Relaxed surfaces of MgHg2Cd2Te5 (I-4m2)

Miller indices refer to the conventional cell with roughly a = 4.6 Å, c = 32.6 Å. A slab's termination, or an adsorbate's site, needn't be the most stable one. Unless it was free, the lattice is the bulk crystal's, which may come from another functional.

A (001) slab (4 Cd, 4 Hg, 2 Mg and 10 Te atoms), relaxed in r2SCAN with the first 10 atoms held:
20
Lattice="6.5536 0 0 0 6.5536 0 0 0 30.6975" pbc="T T F"
Te 4.915 1.638 12.134
Te 1.638 4.915 12.134
Cd 0 0 13.77
Cd 3.277 3.277 13.77
Te 1.638 1.638 15.42
Te 4.915 4.915 15.42
Mg 3.277 0 16.994
Mg 0 3.277 16.994
Te 4.915 1.638 18.569
Te 1.638 4.915 18.569
Hg 0 0 8.584
Te 1.858 1.858 8.755
Te 4.696 4.696 8.755
Hg 3.277 0 10.46
Hg 0 3.277 10.46
Cd 0 0 20.235
Cd 3.277 3.277 20.235
Te 1.858 1.419 21.931
Te 4.696 5.134 21.931
Hg 0 3.277 22.096

A (1 1 10) slab (10 Cd, 10 Hg, 5 Mg and 25 Te atoms), relaxed in r2SCAN:
50
Lattice="6.5536 0 0 0 23.1235 0 0 0 23.7105" pbc="T T F"
Te 4.891 2.276 7.044
Te 4.92 6.928 6.979
Te 4.922 11.561 6.986
Te 4.853 16.205 7.027
Te 4.831 20.839 7.128
Cd 6.198 4.598 7.806
Hg 6.232 9.245 7.797
Hg 6.184 13.902 7.809
Cd 6.154 18.516 7.842
Mg 6.176 23.113 7.825
Cd 3.425 2.282 9.449
Hg 3.498 6.928 9.393
Hg 3.481 11.547 9.389
Cd 3.425 16.191 9.456
Mg 3.385 20.795 9.494
Te 1.758 23.083 9.544
Te 1.796 4.616 9.558
Te 1.803 9.236 9.581
Te 1.78 13.864 9.575
Te 1.752 18.509 9.607
Hg 0.1 4.598 11.848
Te 4.987 20.756 11.837
Te 4.991 2.274 11.858
Te 4.999 6.918 11.855
Hg 0.1 9.239 11.862
Te 4.991 11.563 11.852
Cd 0.099 13.876 11.855
Te 4.987 16.204 11.874
Mg 0.095 18.48 11.855
Cd 0.099 23.084 11.856
Te 1.803 4.601 14.129
Te 1.752 18.451 14.104
Te 1.78 23.096 14.135
Te 1.796 9.221 14.152
Te 1.758 13.877 14.167
Mg 3.385 16.165 14.217
Hg 3.481 2.29 14.321
Hg 3.498 6.908 14.317
Cd 3.425 11.555 14.261
Cd 3.425 20.769 14.254
Hg 6.232 4.591 15.914
Cd 6.198 9.238 15.905
Mg 6.176 13.847 15.885
Cd 6.154 18.444 15.869
Hg 6.184 23.058 15.902
Te 4.831 16.121 16.583
Te 4.922 2.275 16.724
Te 4.92 6.909 16.732
Te 4.891 11.56 16.667
Te 4.853 20.755 16.684

A (001) slab (2 Cd, 2 Hg, 1 Mg and 5 Te atoms), relaxed in r2SCAN with the first 4 atoms held:
10
Lattice="4.6341 0 0 0 4.6341 0 0 0 29.0521" pbc="T T F"
Cd 0 0 12.125
Te 0 2.317 13.774
Mg 2.317 2.317 15.349
Te 2.317 0 16.923
Te 0 2.317 7.235
Hg 2.317 2.317 8.76
Te 2.317 0 10.518
Cd 0 0 18.556
Te 0 2.317 20.229
Hg 2.317 2.317 21.954

A (100) slab (10 Cd, 10 Hg, 5 Mg and 25 Te atoms), relaxed in r2SCAN:
50
Lattice="4.6341 0 0 0 32.6351 0 0 0 23.6482" pbc="T T F"
Te 2.317 21.211 6.939
Te 2.317 1.611 6.977
Te 2.317 8.162 6.966
Te 2.317 14.785 7.045
Te 2.317 27.816 6.999
Mg 0 0.367 7.721
Hg 0 6.846 7.762
Cd 0 13.463 7.796
Cd 0 19.913 7.757
Hg 0 26.503 7.79
Hg 2.317 22.655 9.35
Cd 2.317 3.055 9.394
Hg 2.317 9.596 9.379
Mg 2.317 16.189 9.443
Cd 2.317 29.257 9.421
Te 0 4.712 9.54
Te 0 11.288 9.529
Te 0 17.783 9.541
Te 0 24.337 9.531
Te 0 30.928 9.529
Te 2.317 1.493 11.824
Hg 0 6.42 11.824
Te 2.317 8.076 11.824
Cd 0 12.954 11.824
Te 2.317 14.643 11.824
Cd 0 19.482 11.824
Te 2.317 21.139 11.824
Hg 0 26.019 11.824
Te 2.317 27.693 11.824
Mg 0 32.521 11.824
Te 0 4.712 14.108
Te 0 11.288 14.119
Te 0 17.783 14.107
Te 0 24.337 14.117
Te 0 30.928 14.119
Mg 2.317 16.189 14.205
Cd 2.317 29.257 14.227
Cd 2.317 3.055 14.254
Hg 2.317 9.596 14.269
Hg 2.317 22.655 14.299
Mg 0 0.367 15.927
Hg 0 6.846 15.886
Cd 0 13.463 15.852
Cd 0 19.913 15.891
Hg 0 26.503 15.858
Te 2.317 14.785 16.603
Te 2.317 27.816 16.65
Te 2.317 1.611 16.671
Te 2.317 8.162 16.682
Te 2.317 21.211 16.709

A (101) slab (6 Cd, 6 Hg, 3 Mg and 15 Te atoms), relaxed in r2SCAN with the first 10 atoms held:
30
Lattice="4.6341 0 0 -2.317 16.4812 0 0 0 27.4492" pbc="T T F"
Hg 2.317 8.73 11.778
Te 0 10.366 12.01
Mg 2.317 15.178 12.694
Te 2.317 0.256 12.915
Hg 0 5.146 13.609
Te 2.317 6.775 13.841
Cd 0 11.66 14.535
Te 2.317 13.294 14.766
Cd 2.317 1.563 15.441
Te 0 3.184 15.671
Te 0 11.265 7.255
Hg 2.317 9.902 7.818
Te 2.317 1.016 8.039
Mg 2.317 16.177 8.63
Te 2.317 7.425 9.132
Hg 0 5.942 9.66
Cd 0 12.282 9.929
Te 2.317 13.916 10.186
Cd 2.317 2.019 10.672
Te 0 3.654 11.107
Te 0 9.599 16.454
Hg 2.317 7.886 16.612
Mg 2.317 14.463 17.37
Te 0 16.034 17.431
Hg 0 4.561 18.325
Cd 0 11.48 18.507
Te 2.317 6.132 18.682
Cd 2.317 1.491 19.46
Te 2.317 12.66 19.469
Te 0 2.614 20.428
